Relaxed crystal structures

NaBO2 (Pna21), relaxed in r2SCAN:
{"group": "Pna2_1", "cell": {"a": 4.564, "b": 6.575, "c": 4.533}, "sites": [["Na", "4a", -0.0011, 0.1232, 0], ["B", "4a", 0.0349, 0.6249, -0.0186], ["O", "4a", 0.0158, 0.5586, 0.6655], ["O", "4a", 0.1604, 0.1998, 0.5405]]}

LiGaO2 (Pmc21), relaxed in r2SCAN:
{"group": "Pmc2_1", "cell": {"a": 3.084, "b": 5.506, "c": 5.002}, "sites": [["Ga", "2a", 0, 0.3339, 0], ["Li", "2b", 0.5, 0.8351, -0.0045], ["O", "2a", 0, 0.3505, 0.3703], ["O", "2b", 0.5, 0.8242, 0.3899]]}
